Relaxed crystal structures

YbScAlSi2 (P42/mnm), relaxed in r2SCAN:
{"group": "P4_2/mnm", "cell": {"a": 6.681, "c": 8.318}, "sites": [["Yb", "4f", 0.1768, 0.1768, 0], ["Sc", "4g", 0.3257, 0.6743, 0], ["Al", "4d", 0, 0.5, 0.25], ["Si", "8j", 0.3757, 0.3757, 0.2493]]}

TaV3Al12 (P42/mnm), relaxed in r2SCAN:
{"group": "P4_2/mnm", "cell": {"a": 10.659, "c": 8.317}, "sites": [["Ta", "4f", 0.1248, 0.1248, 0], ["V", "4f", 0.3745, 0.3745, 0], ["V", "8i", 0.6249, 0.1245, 0], ["Al", "8i", 0.3788, 0.1247, 0], ["Al", "4g", 0.1291, 0.8709, 0], ["Al", "4g", 0.3747, 0.6253, 0], ["Al", "4e", 0, 0, 0.2546], ["Al", "4d", 0, 0.5, 0.25], ["Al", "8j", 0.2505, 0.2505, 0.2507], ["Al", "16k", 0.251, -0.0005, 0.2522]]}

Fe3RuAl8 (P42/mnm), relaxed in r2SCAN:
{"group": "P4_2/mnm", "cell": {"a": 8.576, "c": 8.441}, "sites": [["Ru", "4f", 0.1256, 0.1256, 0], ["Fe", "4f", 0.3757, 0.3757, 0], ["Fe", "8i", 0.6248, 0.1255, 0], ["Al", "8j", 0.1251, 0.1251, 0.3444], ["Al", "8j", 0.3714, 0.3714, 0.3434], ["Al", "16k", 0.625, 0.1211, 0.3457]]}

Fe3RuAl8 (P42/mnm), relaxed in PBEsol:
{"group": "P4_2/mnm", "cell": {"a": 8.531, "c": 8.441}, "sites": [["Ru", "4f", 0.1256, 0.1256, 0], ["Fe", "4f", 0.3757, 0.3757, 0], ["Fe", "8i", 0.6247, 0.1255, 0], ["Al", "8j", 0.1249, 0.1249, 0.3456], ["Al", "8j", 0.3708, 0.3708, 0.3436], ["Al", "16k", 0.6253, 0.1205, 0.3464]]}

MnFeAl3Si (P42/mnm), relaxed in r2SCAN:
{"group": "P4_2/mnm", "cell": {"a": 8.55, "c": 8.107}, "sites": [["Fe", "4f", 0.1155, 0.1155, 0], ["Fe", "4f", 0.3748, 0.3748, 0], ["Mn", "8i", 0.633, 0.1258, 0], ["Al", "8j", 0.1207, 0.1207, 0.3407], ["Si", "8j", 0.3735, 0.3735, 0.3488], ["Al", "16k", 0.6284, 0.1243, 0.3423]]}

MnFeAl3Si (P42/mnm), no spin, relaxed in r2SCAN:
{"group": "P4_2/mnm", "cell": {"a": 8.491, "c": 8.113}, "sites": [["Fe", "4f", 0.1169, 0.1169, 0], ["Fe", "4f", 0.3765, 0.3765, 0], ["Mn", "8i", 0.6331, 0.1247, 0], ["Al", "8j", 0.124, 0.124, 0.3406], ["Si", "8j", 0.3711, 0.3711, 0.3487], ["Al", "16k", 0.6265, 0.1214, 0.3433]]}

MoReAlSi3 (P42/mnm), relaxed in r2SCAN:
{"group": "P4_2/mnm", "cell": {"a": 9.047, "c": 7.877}, "sites": [["Mo", "4f", 0.1323, 0.1323, 0], ["Mo", "4f", 0.3755, 0.3755, 0], ["Re", "8i", 0.6182, 0.1231, 0], ["Si", "8j", 0.1251, 0.1251, 0.3372], ["Al", "8j", 0.3777, 0.3777, 0.3349], ["Si", "16k", 0.6261, 0.1266, 0.3353]]}

MnFe3Al8 (P42/mnm), relaxed in r2SCAN:
{"group": "P4_2/mnm", "cell": {"a": 8.506, "c": 8.497}, "sites": [["Mn", "4f", 0.1152, 0.1152, 0], ["Fe", "4f", 0.3709, 0.3709, 0], ["Fe", "8i", 0.6219, 0.1277, 0], ["Al", "8j", 0.1218, 0.1218, 0.3456], ["Al", "8j", 0.367, 0.367, 0.3427], ["Al", "16k", 0.6203, 0.1272, 0.3467]]}

CrFe3Al8 (P42/mnm), relaxed in r2SCAN:
{"group": "P4_2/mnm", "cell": {"a": 8.571, "c": 8.53}, "sites": [["Cr", "4f", 0.1162, 0.1162, 0], ["Fe", "4f", 0.3712, 0.3712, 0], ["Fe", "8i", 0.6232, 0.1262, 0], ["Al", "8j", 0.1221, 0.1221, 0.3455], ["Al", "8j", 0.3652, 0.3652, 0.3404], ["Al", "16k", 0.6216, 0.1237, 0.3468]]}

MnFe3Al8 (P42/mnm), relaxed in PBEsol:
{"group": "P4_2/mnm", "cell": {"a": 8.43, "c": 8.51}, "sites": [["Mn", "4f", 0.1174, 0.1174, 0], ["Fe", "4f", 0.3719, 0.3719, 0], ["Fe", "8i", 0.6223, 0.1275, 0], ["Al", "8j", 0.1223, 0.1223, 0.3468], ["Al", "8j", 0.3683, 0.3683, 0.3452], ["Al", "16k", 0.6213, 0.127, 0.3481]]}

HfV3Al12 (P42/mnm), relaxed in r2SCAN:
{"group": "P4_2/mnm", "cell": {"a": 10.719, "c": 8.417}, "sites": [["Hf", "4f", 0.1243, 0.1243, 0], ["V", "4f", 0.3738, 0.3738, 0], ["V", "8i", 0.6246, 0.1238, 0], ["Al", "8i", 0.3807, 0.1247, 0], ["Al", "4g", 0.1317, 0.8683, 0], ["Al", "4g", 0.3747, 0.6253, 0], ["Al", "4e", 0, 0, 0.2572], ["Al", "4d", 0, 0.5, 0.25], ["Al", "8j", 0.2505, 0.2505, 0.2509], ["Al", "16k", 0.2519, -0.0007, 0.2531]]}

MnFe3Al8 (P42/mnm), no spin, relaxed in r2SCAN:
{"group": "P4_2/mnm", "cell": {"a": 8.432, "c": 8.495}, "sites": [["Mn", "4f", 0.1199, 0.1199, 0], ["Fe", "4f", 0.3734, 0.3734, 0], ["Fe", "8i", 0.6219, 0.128, 0], ["Al", "8j", 0.1224, 0.1224, 0.3471], ["Al", "8j", 0.369, 0.369, 0.3477], ["Al", "16k", 0.6221, 0.1274, 0.3488]]}

TaV3Al12 (P42/mnm), relaxed in PBEsol:
{"group": "P4_2/mnm", "cell": {"a": 10.641, "c": 8.321}, "sites": [["Ta", "4f", 0.1248, 0.1248, 0], ["V", "4f", 0.3745, 0.3745, 0], ["V", "8i", 0.6249, 0.1245, 0], ["Al", "8i", 0.3788, 0.1247, 0], ["Al", "4g", 0.1291, 0.8709, 0], ["Al", "4g", 0.3747, 0.6253, 0], ["Al", "4e", 0, 0, 0.2547], ["Al", "4d", 0, 0.5, 0.25], ["Al", "8j", 0.2504, 0.2504, 0.2507], ["Al", "16k", 0.251, -0.0005, 0.2522]]}

MnFe3Al8 (P4/mmm), relaxed in r2SCAN:
{"group": "P4/mmm", "cell": {"a": 2.987, "c": 17.244}, "sites": [["Mn", "1a", 0, 0, 0], ["Fe", "1b", 0, 0, 0.5], ["Fe", "2h", 0.5, 0.5, 0.256], ["Al", "2g", 0, 0, 0.1812], ["Al", "2g", 0, 0, 0.3307], ["Al", "2h", 0.5, 0.5, 0.0843], ["Al", "2h", 0.5, 0.5, 0.4251]]}

MnFe3Al8 (C222), relaxed in r2SCAN:
{"group": "C222", "cell": {"a": 7.903, "b": 4.676, "c": 8.678}, "sites": [["Mn", "2a", 0, 0, 0], ["Fe", "2c", 0.5, 0, 0.5], ["Fe", "4k", 0.25, 0.25, 0.2502], ["Al", "4e", 0.3309, 0, 0], ["Al", "4f", 0.1744, 0, 0.5], ["Al", "8l", 0.577, 0.248, 0.2527]]}
